Relaxed structures from a DFT study of Ti substituting for Al at the Σ9 (221)[1-10] symmetric tilt grain boundary in CsCl-type NiAl

They can include metastable forms and reference structures, such as a clean host or a free molecule. Learned potentials proposed many of the starting structures, and made any amorphous part.

A periodic cell (Al83Ni84Ti), relaxed in r2SCAN with the first 21 atoms held:
168
Lattice="6.075 6.075 0 -6.075 6.075 0 0 0 27.7289" pbc="T T T"
Al -4.05 4.291 0.31
Al 0 4.291 0.31
Al 4.05 4.291 0.31
Ni 0 2.107 1.282
Ni -4.05 6.519 1.345
Ni 0 6.519 1.345
Ni 4.05 6.519 1.345
Ni -2.025 8.182 1.282
Ni 2.025 8.182 1.282
Ni -2.025 4.365 26.165
Ni 2.025 4.366 26.165
Ni 0 10.44 26.165
Ni -4.05 5.968 26.339
Ni 0 5.968 26.339
Ni 4.05 5.968 26.339
Al -2.025 2.268 27.45
Al 2.025 2.268 27.45
Al 0 8.343 27.45
Al 0 0.327 27.491
Al -2.025 6.402 27.491
Al 2.025 6.402 27.491
Al -2.025 5.596 2.287
Al 2.025 5.596 2.287
Al 0 11.673 2.29
Al -2.027 2.744 2.74
Al 2.025 2.744 2.74
Ni -4.053 4.212 2.741
Ni -0.002 4.21 2.74
Ni 4.049 4.212 2.74
Al -0.001 8.819 2.74
Ni -0.001 1.609 3.67
Ni -2.025 7.679 3.665
Ni 2.022 7.679 3.665
Al -4.051 6.276 4.01
Al -0.001 6.273 4.009
Al 4.05 6.276 4.009
Ni -2.028 4.83 4.537
Ni 2.025 4.829 4.537
Ni -0.002 10.906 4.543
Al -0.001 3.545 5.044
Al -2.025 9.615 5.042
Al 2.023 9.615 5.041
Ni -2.025 2.188 5.44
Ni 2.022 2.188 5.44
Ni -0.001 8.256 5.44
Al -0.001 0.828 5.96
Al -2.028 6.898 5.957
Al 2.026 6.898 5.957
Ni -4.055 5.562 6.42
Ni -0.001 5.565 6.423
Ni 4.053 5.562 6.419
Al -2.028 4.211 6.918
Al 2.024 4.212 6.918
Al -0.002 10.275 6.927
Ni -0.003 2.871 7.407
Ni -2.034 8.926 7.393
Ni 2.03 8.926 7.392
Al -4.055 7.6 7.845
Al -0.002 7.601 7.848
Al 4.05 7.6 7.844
Ni -0.002 0.164 8.356
Ni -2.035 6.242 8.365
Ni 2.03 6.242 8.365
Al -4.059 4.88 8.799
Al -0.003 4.911 8.807
Al 4.053 4.88 8.799
Ni -2.014 3.585 9.306
Ni 2.01 3.584 9.306
Ni -0.004 9.629 9.357
Al -0.003 2.157 9.779
Al -2.028 8.241 9.787
Al 2.021 8.241 9.786
Ni -4.046 6.882 10.156
Ni -0.003 6.944 10.185
Ni 4.041 6.882 10.155
Al -0.003 11.702 10.844
Al -2.006 5.628 10.878
Al 2 5.629 10.878
Ni -4.02 4.142 11.111
Ni -0.003 4.145 11.112
Ni 4.015 4.142 11.111
Al -2.009 2.827 11.642
Al 2.003 2.827 11.643
Ti -0.003 9.017 11.822
Ni -0.004 1.713 12.309
Ni -2.065 7.789 12.299
Ni 2.058 7.789 12.3
Ni -4.063 6.169 12.467
Ni -0.003 6.237 12.476
Ni 4.056 6.169 12.467
Al -0.003 3.814 13.587
Al -2.026 5.747 13.624
Al 2.019 5.747 13.624
Al -2.075 9.869 13.623
Al 2.068 9.869 13.623
Al -0.004 11.775 13.595
Al -4.092 7.849 14.169
Al -0.003 7.816 14.236
Al 4.084 7.849 14.169
Ni -2.023 3.963 15.147
Ni 2.017 3.962 15.147
Ni -0.003 10.015 15.105
Ni -4.048 5.631 15.213
Ni -0.003 5.608 15.238
Ni 4.042 5.631 15.214
Al -0.003 0.486 16.132
Al -2.027 6.564 16.155
Al 2.022 6.564 16.155
Al -0.002 3.33 16.618
Ni -4.052 7.943 16.601
Ni -0.002 7.938 16.628
Ni 4.049 7.943 16.602
Al -2.028 9.41 16.612
Al 2.024 9.41 16.612
Ni -2.024 4.484 17.524
Ni 2.021 4.484 17.524
Ni -0.002 10.555 17.493
Al -4.053 5.889 17.871
Al -0.002 5.885 17.887
Al 4.048 5.889 17.871
Ni -0.003 1.261 18.393
Ni -2.026 7.34 18.404
Ni 2.022 7.34 18.404
Al -2.026 2.553 18.903
Al 2.022 2.553 18.903
Al -0.002 8.636 18.912
Ni -0.001 3.906 19.313
Ni -2.028 9.986 19.299
Ni 2.025 9.987 19.299
Al -2.026 5.271 19.821
Al 2.022 5.271 19.821
Al -0.002 11.343 19.808
Ni -4.051 6.608 20.275
Ni -0.002 6.611 20.287
Ni 4.048 6.608 20.275
Al -0.002 1.886 20.779
Al -2.028 7.967 20.781
Al 2.024 7.967 20.781
Ni -2.025 3.243 21.265
Ni 2.021 3.243 21.265
Ni -0.002 9.322 21.268
Al -4.051 4.581 21.704
Al -0.002 4.58 21.71
Al 4.047 4.58 21.704
Ni -2.027 5.939 22.229
Ni 2.021 5.939 22.229
Ni -0.003 12.01 22.224
Al -4.053 7.288 22.655
Al -0.002 7.291 22.66
Al 4.048 7.288 22.656
Ni -0.002 2.529 23.171
Ni -2.029 8.607 23.17
Ni 2.025 8.607 23.17
Al -2.026 3.947 23.644
Al 2.023 3.947 23.644
Al -0.002 10.023 23.645
Ni -4.051 5.303 24.025
Ni -0.002 5.303 24.027
Ni 4.047 5.302 24.024
Al -0.001 0.491 24.745
Al -2.027 6.567 24.746
Al 2.024 6.567 24.746
Ni -4.053 8.035 24.962
Ni -0.002 8.036 24.964
Ni 4.048 8.035 24.962
Al 0 3.269 25.511
Al -2.026 9.345 25.511
Al 2.025 9.344 25.511

A periodic cell (Al83Ni84Ti), relaxed in r2SCAN with the first 21 atoms held:
168
Lattice="6.075 6.075 0 -6.075 6.075 0 0 0 27.7289" pbc="T T T"
Al -4.05 4.291 0.31
Al 0 4.291 0.31
Al 4.05 4.291 0.31
Ni 0 2.107 1.282
Ni -4.05 6.519 1.345
Ni 0 6.519 1.345
Ni 4.05 6.519 1.345
Ni -2.025 8.182 1.282
Ni 2.025 8.182 1.282
Ni -2.025 4.365 26.165
Ni 2.025 4.366 26.165
Ni 0 10.44 26.165
Ni -4.05 5.968 26.339
Ni 0 5.968 26.339
Ni 4.05 5.968 26.339
Al -2.025 2.268 27.45
Al 2.025 2.268 27.45
Al 0 8.343 27.45
Al 0 0.327 27.491
Al -2.025 6.402 27.491
Al 2.025 6.402 27.491
Al -2.026 5.588 2.284
Al 2.025 5.587 2.283
Al 0 11.663 2.284
Al -2.026 2.739 2.742
Al 2.024 2.739 2.741
Ni -4.053 4.206 2.738
Ni -0.003 4.206 2.738
Ni 4.048 4.206 2.738
Al -0.001 8.814 2.741
Ni -0.002 1.596 3.66
Ni -2.026 7.67 3.66
Ni 2.023 7.668 3.66
Al -4.051 6.266 4.005
Al -0.001 6.266 4.005
Al 4.049 6.266 4.006
Ni -2.028 4.817 4.534
Ni 2.023 4.817 4.532
Ni -0.001 10.892 4.534
Al -0.002 3.529 5.039
Al -2.026 9.604 5.039
Al 2.024 9.603 5.037
Ni -2.027 2.173 5.437
Ni 2.023 2.174 5.434
Ni -0.002 8.247 5.437
Al -0.001 0.813 5.953
Al -2.027 6.888 5.953
Al 2.024 6.886 5.954
Ni -4.051 5.55 6.409
Ni -0.003 5.552 6.41
Ni 4.051 5.552 6.411
Al -2.028 4.195 6.913
Al 2.023 4.198 6.91
Al -0.002 10.27 6.913
Ni -0.003 2.844 7.4
Ni -2.028 8.919 7.399
Ni 2.022 8.915 7.394
Al -4.053 7.584 7.833
Al -0.003 7.583 7.84
Al 4.047 7.583 7.84
Ni -0.001 0.152 8.357
Ni -2.029 6.227 8.358
Ni 2.022 6.227 8.363
Al -4.053 4.87 8.788
Al -0.004 4.878 8.785
Al 4.048 4.878 8.785
Ni -2.027 3.561 9.306
Ni 2.022 3.56 9.295
Ni -0.004 9.637 9.306
Al -0.004 2.144 9.778
Al -2.028 8.219 9.778
Al 2.021 8.223 9.776
Ni -4.054 6.86 10.141
Ni -0.002 6.865 10.158
Ni 4.045 6.865 10.158
Al -2.029 5.607 10.878
Al 2.021 5.603 10.879
Al -0.003 11.682 10.878
Ni -4.053 4.138 11.101
Ni 0.002 4.141 11.088
Ni 4.042 4.141 11.088
Al -2.029 2.83 11.643
Al 2.021 2.816 11.633
Al -0.004 8.905 11.643
Ni -0.012 1.742 12.3
Ni -2.021 7.817 12.301
Ni 2.021 7.81 12.297
Ni -4.054 6.225 12.46
Ni -0.006 6.209 12.475
Ni 4.049 6.209 12.475
Al 0.004 3.833 13.57
Al -2.034 5.784 13.622
Al 2.021 5.771 13.619
Al -2.037 9.908 13.57
Al 2.021 9.911 13.586
Al 0.001 11.859 13.622
Al -4.054 7.895 14.17
Al 0.034 7.893 14.178
Al 4.007 7.893 14.178
Ni -2.019 4.003 15.155
Ni 2.021 4.002 15.155
Ni -4.054 5.659 15.177
Ni -0.013 5.651 15.192
Ni 4.055 5.651 15.191
Ni -0.014 10.078 15.156
Al 2.022 6.542 16.15
Al 0.013 0.486 16.151
Al -2.044 6.562 16.151
Al -0.005 3.351 16.612
Ni -0.022 7.942 16.595
Ni 4.068 7.942 16.595
Ni -4.052 7.972 16.605
Al -2.026 9.427 16.611
Ti 2.023 9.399 16.6
Ni -2.01 4.506 17.54
Ni 2.023 4.487 17.542
Ni -0.019 10.581 17.54
Al -4.053 5.905 17.865
Al 0.005 5.903 17.886
Al 4.039 5.903 17.886
Ni 0 1.274 18.404
Ni -2.031 7.349 18.404
Ni 2.023 7.345 18.384
Al -2.034 2.562 18.898
Al 2.022 2.556 18.913
Al 0.004 8.636 18.898
Ni 0.004 3.921 19.321
Ni -2.033 9.995 19.321
Ni 2.023 9.998 19.261
Al -2.03 5.277 19.829
Al 2.023 5.284 19.833
Al 0 11.352 19.829
Ni -4.052 6.613 20.281
Ni -0.008 6.616 20.29
Ni 4.054 6.616 20.29
Al -0.002 1.897 20.782
Al -2.028 7.972 20.782
Al 2.022 7.977 20.77
Ni -2.023 3.245 21.269
Ni 2.023 3.255 21.267
Ni -0.007 9.32 21.268
Al -4.053 4.58 21.701
Al -0.004 4.588 21.715
Al 4.049 4.588 21.715
Ni -2.03 5.945 22.233
Ni 2.022 5.948 22.235
Ni -0.001 12.021 22.233
Al -4.052 7.296 22.656
Al -0.004 7.296 22.661
Al 4.05 7.296 22.661
Ni 0.002 2.538 23.174
Ni -2.031 8.613 23.174
Ni 2.023 8.61 23.168
Al -2.027 3.951 23.645
Al 2.023 3.954 23.648
Al -0.002 10.026 23.644
Ni -4.052 5.309 24.018
Ni -0.002 5.309 24.029
Ni 4.048 5.309 24.029
Al 0 0.495 24.748
Al -2.028 6.57 24.748
Al 2.023 6.573 24.748
Ni -4.053 8.037 24.961
Ni -0.003 8.038 24.964
Ni 4.048 8.038 24.964
Al -0.001 3.272 25.513
Al -2.026 9.347 25.512
Al 2.024 9.35 25.508

A periodic cell (Al83Ni84Ti), relaxed in r2SCAN with the first 21 atoms held:
168
Lattice="6.075 6.075 0 -6.075 6.075 0 0 0 27.7289" pbc="T T T"
Al -4.05 4.291 0.31
Al 0 4.291 0.31
Al 4.05 4.291 0.31
Ni 0 2.107 1.282
Ni -4.05 6.519 1.345
Ni 0 6.519 1.345
Ni 4.05 6.519 1.345
Ni -2.025 8.182 1.282
Ni 2.025 8.182 1.282
Ni -2.025 4.365 26.165
Ni 2.025 4.366 26.165
Ni 0 10.44 26.165
Ni -4.05 5.968 26.339
Ni 0 5.968 26.339
Ni 4.05 5.968 26.339
Al -2.025 2.268 27.45
Al 2.025 2.268 27.45
Al 0 8.343 27.45
Al 0 0.327 27.491
Al -2.025 6.402 27.491
Al 2.025 6.402 27.491
Al -2.026 5.577 2.282
Al 2.025 5.58 2.281
Al 0 11.652 2.282
Al -2.024 2.731 2.745
Al 2.024 2.73 2.745
Ni -4.052 4.198 2.74
Ni -0.001 4.199 2.737
Ni 4.046 4.199 2.737
Al -0.003 8.806 2.745
Ni 0.002 1.579 3.659
Ni -2.029 7.654 3.66
Ni 2.024 7.659 3.658
Al -4.051 6.25 4.012
Al -0.001 6.254 4.004
Al 4.05 6.254 4.005
Ni -2.026 4.8 4.533
Ni 2.023 4.804 4.529
Ni -0.003 10.874 4.533
Al 0 3.511 5.036
Al -2.028 9.586 5.036
Al 2.024 9.588 5.042
Ni -2.024 2.157 5.437
Ni 2.023 2.153 5.447
Ni -0.004 8.231 5.438
Al 2.024 6.872 5.95
Al 0 0.79 5.956
Al -2.028 6.865 5.956
Ni -4.052 5.529 6.424
Ni 0 5.533 6.404
Ni 4.048 5.532 6.404
Al -2.026 4.173 6.913
Al 2.023 4.178 6.905
Al -0.004 10.248 6.913
Ni 0.006 2.819 7.397
Ni -2.037 8.894 7.397
Ni 2.022 8.895 7.406
Al -0.008 7.56 7.835
Al 4.052 7.56 7.835
Al -4.053 7.555 7.852
Ni 2.022 6.204 8.35
Ni 0.004 0.121 8.368
Ni -2.035 6.196 8.368
Al -4.054 4.845 8.803
Al -0.006 4.85 8.778
Al 4.049 4.85 8.778
Ni -2.024 3.529 9.301
Ni 2.022 3.545 9.29
Ni -0.007 9.604 9.301
Al -0.002 2.115 9.78
Al -2.031 8.19 9.78
Al 2.021 8.192 9.78
Ni -0.008 6.832 10.142
Ni 4.05 6.832 10.141
Ni -4.054 6.832 10.183
Al -2.03 5.567 10.896
Al 2.021 5.574 10.869
Al -0.003 11.642 10.896
Ni -4.053 4.089 11.136
Ni 0.004 4.114 11.081
Ni 4.04 4.114 11.081
Al -2.013 2.787 11.647
Al 2.021 2.812 11.627
Al -0.021 8.864 11.647
Ni 0.026 1.71 12.303
Ni -2.06 7.785 12.303
Ni 2.02 7.785 12.297
Ni -4.054 6.139 12.503
Ni 0.003 6.193 12.457
Ni 4.039 6.194 12.456
Al -0.003 3.825 13.57
Al -2.017 5.763 13.634
Al 2.021 5.774 13.632
Al -2.031 9.9 13.57
Al -0.017 11.838 13.634
Ti 2.021 9.83 13.663
Al -0.077 7.848 14.165
Al 4.118 7.848 14.166
Al -4.055 7.883 14.17
Ni -2.041 3.969 15.137
Ni 0.008 10.043 15.137
Ni 2.021 3.996 15.151
Ni -0.005 5.636 15.219
Ni 4.048 5.636 15.22
Ni -4.054 5.678 15.233
Al -0.007 0.539 16.148
Al -2.025 6.613 16.148
Al 2.022 6.59 16.144
Al 0.003 3.365 16.63
Ni -4.052 7.988 16.613
Ni 0.006 7.972 16.593
Ni 4.039 7.973 16.593
Al -2.033 9.44 16.63
Al 2.022 9.443 16.655
Ni -2.023 4.528 17.508
Ni 2.023 4.506 17.538
Ni -0.006 10.604 17.507
Al -4.053 5.932 17.879
Al -0.001 5.92 17.872
Al 4.045 5.92 17.872
Ni -0.006 1.296 18.403
Ni -2.025 7.37 18.403
Ni 2.022 7.366 18.393
Al -2.029 2.588 18.894
Al 2.022 2.577 18.916
Al -0.002 8.664 18.894
Ni 0.001 3.938 19.312
Ni -2.03 10.013 19.311
Ni 2.023 10.019 19.296
Al -2.027 5.298 19.816
Al 2.022 5.299 19.825
Al -0.004 11.372 19.816
Ni -4.052 6.629 20.289
Ni -0.003 6.638 20.273
Ni 4.049 6.638 20.273
Al -0.003 1.913 20.78
Al -2.027 7.988 20.781
Al 2.023 7.991 20.774
Ni -2.025 3.267 21.259
Ni 2.022 3.265 21.273
Ni -0.005 9.342 21.259
Al -4.053 4.597 21.705
Al -0.003 4.605 21.707
Al 4.048 4.605 21.707
Ni -2.03 5.956 22.227
Ni 2.022 5.961 22.23
Ni -0.002 12.031 22.227
Al -4.052 7.306 22.66
Al -0.003 7.309 22.652
Al 4.049 7.31 22.652
Ni 0 2.549 23.169
Ni -2.029 8.624 23.169
Ni 2.023 8.621 23.168
Al -2.026 3.961 23.642
Al 2.024 3.965 23.647
Al -0.002 10.036 23.642
Ni -4.052 5.314 24.023
Ni -0.004 5.322 24.022
Ni 4.05 5.323 24.022
Al 0 0.502 24.747
Al -2.028 6.577 24.747
Al 2.023 6.578 24.747
Ni -4.052 8.044 24.963
Ni -0.004 8.043 24.96
Ni 4.049 8.042 24.96
Al -0.001 3.28 25.508
Al -2.026 9.356 25.508
Al 2.024 9.353 25.508

A periodic cell (Al83Ni84Ti), relaxed in r2SCAN with the first 21 atoms held:
168
Lattice="6.075 6.075 0 -6.075 6.075 0 0 0 27.7289" pbc="T T T"
Al -4.05 4.291 0.31
Al 0 4.291 0.31
Al 4.05 4.291 0.31
Ni 0 2.107 1.282
Ni -4.05 6.519 1.345
Ni 0 6.519 1.345
Ni 4.05 6.519 1.345
Ni -2.025 8.182 1.282
Ni 2.025 8.182 1.282
Ni -2.025 4.365 26.165
Ni 2.025 4.366 26.165
Ni 0 10.44 26.165
Ni -4.05 5.968 26.339
Ni 0 5.968 26.339
Ni 4.05 5.968 26.339
Al -2.025 2.268 27.45
Al 2.025 2.268 27.45
Al 0 8.343 27.45
Al 0 0.327 27.491
Al -2.025 6.402 27.491
Al 2.025 6.402 27.491
Al -2.026 5.584 2.281
Al 2.025 5.585 2.281
Al 0 11.658 2.283
Al -2.025 2.736 2.74
Al 2.023 2.735 2.74
Ni -4.051 4.203 2.737
Ni -0.002 4.203 2.736
Ni 4.046 4.203 2.737
Al -0.001 8.813 2.739
Ni -0.002 1.587 3.66
Ni -2.026 7.667 3.658
Ni 2.024 7.667 3.658
Al -4.05 6.26 4.004
Al -0.001 6.263 3.999
Al 4.048 6.26 4.005
Ni -2.022 4.814 4.53
Ni 2.019 4.814 4.53
Ni -0.002 10.883 4.535
Al -0.001 3.521 5.033
Al -2.028 9.599 5.035
Al 2.026 9.599 5.035
Ni -2.026 2.167 5.431
Ni 2.023 2.167 5.431
Ni -0.001 8.243 5.434
Al -0.001 0.8 5.948
Al -2.027 6.878 5.948
Al 2.025 6.878 5.948
Ni -4.046 5.538 6.407
Ni -0.001 5.541 6.4
Ni 4.046 5.539 6.408
Al -2.028 4.187 6.911
Al 2.025 4.187 6.91
Al -0.002 10.267 6.922
Ni -0.002 2.83 7.385
Ni -2.029 8.906 7.388
Ni 2.024 8.906 7.387
Al -4.052 7.574 7.831
Al -0.002 7.567 7.828
Al 4.048 7.574 7.831
Ni -0.002 0.16 8.381
Ni -2.024 6.215 8.353
Ni 2.021 6.215 8.353
Al -4.058 4.867 8.794
Al -0.002 4.853 8.774
Al 4.053 4.868 8.795
Ni -2.03 3.556 9.301
Ni 2.027 3.555 9.301
Ni -0.003 9.611 9.312
Al -0.003 2.158 9.782
Al -2.013 8.208 9.769
Al 2.008 8.209 9.769
Ni -0.003 6.82 10.14
Ni -4.051 6.881 10.15
Ni 4.045 6.883 10.152
Al -2.044 5.594 10.883
Al 2.039 5.594 10.883
Ti -0.002 11.655 10.872
Ni -4.052 4.105 11.102
Ni 4.049 4.104 11.102
Ni -0.002 4.15 11.096
Al -2.014 2.816 11.647
Al 2.009 2.814 11.647
Al -0.003 8.846 11.643
Ni -0.004 1.735 12.325
Ni -2.049 7.799 12.317
Ni 2.043 7.799 12.316
Ni -4.06 6.2 12.469
Ni -0.003 6.221 12.468
Ni 4.054 6.2 12.47
Al -0.003 3.836 13.591
Al -2.025 5.77 13.636
Al 2.018 5.77 13.636
Al -2.009 9.913 13.577
Al 2.003 9.913 13.578
Al -0.002 11.849 13.652
Al -4.048 7.884 14.179
Al -0.004 7.886 14.188
Al 4.042 7.885 14.179
Ni -2.034 3.993 15.157
Ni 2.029 3.993 15.157
Ni -4.049 5.652 15.223
Ni -0.003 5.653 15.212
Ni 4.043 5.652 15.223
Ni -0.003 10.065 15.172
Al -0.003 0.506 16.16
Al -2.026 6.585 16.158
Al 2.021 6.585 16.159
Al -0.002 3.358 16.611
Ni -4.051 7.966 16.611
Ni -0.001 7.959 16.615
Ni 4.048 7.966 16.611
Al -2.024 9.43 16.62
Al 2.021 9.43 16.62
Ni -2.026 4.501 17.532
Ni 2.025 4.501 17.532
Ni -0.001 10.576 17.544
Al -4.052 5.905 17.88
Al -0.002 5.904 17.881
Al 4.048 5.905 17.88
Ni -0.002 1.284 18.406
Ni -2.027 7.353 18.41
Ni 2.023 7.353 18.41
Al -2.029 2.569 18.912
Al 2.025 2.569 18.912
Al -0.002 8.641 18.914
Ni -0.001 3.923 19.308
Ni -2.025 10 19.315
Ni 2.023 10 19.314
Al -2.027 5.284 19.826
Al 2.023 5.284 19.827
Al -0.002 11.362 19.83
Ni -4.051 6.622 20.283
Ni -0.001 6.62 20.285
Ni 4.048 6.622 20.283
Al -0.002 1.903 20.785
Al -2.026 7.976 20.787
Al 2.023 7.976 20.787
Ni -2.028 3.255 21.271
Ni 2.024 3.255 21.271
Ni -0.002 9.33 21.273
Al -4.052 4.591 21.712
Al -0.002 4.589 21.71
Al 4.048 4.591 21.712
Ni -2.028 5.947 22.233
Ni 2.021 5.947 22.233
Ni -0.003 12.023 22.234
Al -4.052 7.298 22.66
Al -0.002 7.297 22.661
Al 4.047 7.298 22.66
Ni -0.002 2.539 23.174
Ni -2.027 8.613 23.174
Ni 2.022 8.613 23.174
Al -2.027 3.954 23.648
Al 2.024 3.954 23.648
Al -0.002 10.03 23.648
Ni -4.052 5.31 24.028
Ni -0.002 5.308 24.027
Ni 4.048 5.31 24.028
Al -0.002 0.497 24.748
Al -2.026 6.572 24.748
Al 2.023 6.571 24.748
Ni -4.053 8.039 24.965
Ni -0.003 8.039 24.964
Ni 4.047 8.039 24.965
Al -0.001 3.273 25.513
Al -2.026 9.348 25.513
Al 2.024 9.347 25.513

A periodic cell (Al83Ni84Ti), relaxed in r2SCAN with the first 21 atoms held:
168
Lattice="6.075 6.075 0 -6.075 6.075 0 0 0 27.7289" pbc="T T T"
Al -4.05 4.291 0.31
Al 0 4.291 0.31
Al 4.05 4.291 0.31
Ni 0 2.107 1.282
Ni -4.05 6.519 1.345
Ni 0 6.519 1.345
Ni 4.05 6.519 1.345
Ni -2.025 8.182 1.282
Ni 2.025 8.182 1.282
Ni -2.025 4.365 26.165
Ni 2.025 4.366 26.165
Ni 0 10.44 26.165
Ni -4.05 5.968 26.339
Ni 0 5.968 26.339
Ni 4.05 5.968 26.339
Al -2.025 2.268 27.45
Al 2.025 2.268 27.45
Al 0 8.343 27.45
Al 0 0.327 27.491
Al -2.025 6.402 27.491
Al 2.025 6.402 27.491
Al -2.026 5.593 2.287
Al 2.025 5.594 2.287
Al 0 11.664 2.285
Al -2.026 2.742 2.741
Al 2.024 2.741 2.741
Ni -4.051 4.207 2.741
Ni -0.002 4.21 2.738
Ni 4.046 4.208 2.741
Al -0.001 8.816 2.742
Ni -0.001 1.599 3.66
Ni -2.028 7.676 3.666
Ni 2.025 7.676 3.667
Al -4.051 6.268 4.01
Al -0.001 6.271 4.008
Al 4.05 6.268 4.009
Ni -2.028 4.825 4.54
Ni 2.025 4.825 4.54
Ni -0.002 10.89 4.535
Al -0.001 3.533 5.034
Al -2.026 9.609 5.045
Al 2.024 9.609 5.045
Ni -2.027 2.178 5.438
Ni 2.023 2.178 5.438
Ni -0.002 8.25 5.445
Al -0.002 0.814 5.947
Al -2.027 6.891 5.96
Al 2.024 6.891 5.96
Ni -0.001 5.548 6.409
Ni -4.052 5.554 6.423
Ni 4.049 5.554 6.422
Al -2.029 4.2 6.921
Al 2.025 4.2 6.922
Al -0.002 10.273 6.921
Ni -0.003 2.847 7.378
Ni -2.027 8.922 7.407
Ni 2.021 8.922 7.407
Al -4.051 7.591 7.844
Al -0.003 7.578 7.844
Al 4.045 7.592 7.843
Ni -0.002 0.167 8.34
Ni -2.03 6.23 8.37
Ni 2.025 6.231 8.37
Al -4.058 4.879 8.805
Al -0.003 4.881 8.79
Al 4.052 4.879 8.805
Ni -2.037 3.57 9.318
Ni 2.032 3.57 9.318
Ni -0.003 9.618 9.31
Al -0.004 2.163 9.762
Al -2.026 8.23 9.79
Al 2.018 8.23 9.79
Ni -4.053 6.883 10.168
Ni -0.003 6.878 10.169
Ni 4.045 6.884 10.168
Al -0.004 11.684 10.779
Al -2.021 5.597 10.873
Al 2.014 5.598 10.873
Ni -4.073 4.137 11.14
Ni -0.003 4.138 11.091
Ni 4.068 4.137 11.14
Al -2.033 2.825 11.657
Al 2.025 2.825 11.657
Al -0.004 8.937 11.694
Ni -0.005 1.718 12.285
Ni -2.012 7.784 12.287
Ni 2.004 7.784 12.288
Ni -4.044 6.202 12.46
Ni -0.004 6.191 12.48
Ni 4.036 6.202 12.46
Ti -0.005 11.718 13.53
Al -0.004 3.818 13.573
Al -2.031 5.756 13.637
Al 2.023 5.755 13.637
Al -2.105 9.826 13.623
Al 2.097 9.826 13.624
Al -4.139 7.839 14.189
Al -0.005 7.842 14.189
Al 4.13 7.839 14.189
Ni -0.004 10.018 15.133
Ni -2 3.957 15.151
Ni 1.992 3.957 15.15
Ni -4.033 5.599 15.232
Ni -0.004 5.626 15.215
Ni 4.025 5.599 15.234
Al -0.003 0.506 16.102
Al -2.02 6.577 16.157
Al 2.013 6.578 16.157
Al -0.003 3.334 16.637
Ni -4.042 7.944 16.611
Ni -0.002 7.931 16.625
Ni 4.037 7.944 16.611
Al -2.026 9.406 16.626
Al 2.02 9.407 16.627
Ni -2.04 4.492 17.519
Ni 2.035 4.492 17.518
Ni -0.003 10.578 17.495
Al -4.056 5.896 17.877
Al -0.003 5.885 17.881
Al 4.049 5.896 17.877
Ni -0.003 1.263 18.378
Ni -2.029 7.346 18.41
Ni 2.023 7.346 18.41
Al -2.024 2.56 18.908
Al 2.018 2.56 18.908
Al -0.003 8.646 18.9
Ni -0.001 3.915 19.301
Ni -2.029 9.992 19.306
Ni 2.025 9.992 19.306
Al -2.026 5.275 19.822
Al 2.021 5.275 19.821
Al -0.003 11.352 19.812
Ni -4.05 6.611 20.278
Ni -0.002 6.619 20.278
Ni 4.045 6.611 20.278
Al -0.003 1.893 20.772
Al -2.029 7.972 20.782
Al 2.024 7.972 20.783
Ni -2.025 3.248 21.272
Ni 2.02 3.248 21.271
Ni -0.003 9.325 21.259
Al -4.052 4.585 21.707
Al -0.003 4.586 21.705
Al 4.047 4.585 21.706
Ni -2.028 5.942 22.23
Ni 2.021 5.942 22.23
Ni -0.004 12.017 22.224
Al -4.053 7.292 22.656
Al -0.002 7.295 22.656
Al 4.049 7.293 22.656
Ni -0.002 2.535 23.168
Ni -2.028 8.61 23.171
Ni 2.024 8.61 23.171
Al -2.026 3.951 23.646
Al 2.022 3.952 23.645
Al -0.002 10.027 23.642
Ni -4.053 5.307 24.025
Ni -0.002 5.309 24.023
Ni 4.048 5.307 24.025
Al -0.002 0.494 24.745
Al -2.027 6.57 24.747
Al 2.023 6.57 24.747
Ni -4.054 8.037 24.961
Ni -0.003 8.038 24.961
Ni 4.048 8.037 24.961
Al -0.001 3.272 25.51
Al -2.026 9.347 25.511
Al 2.024 9.346 25.511
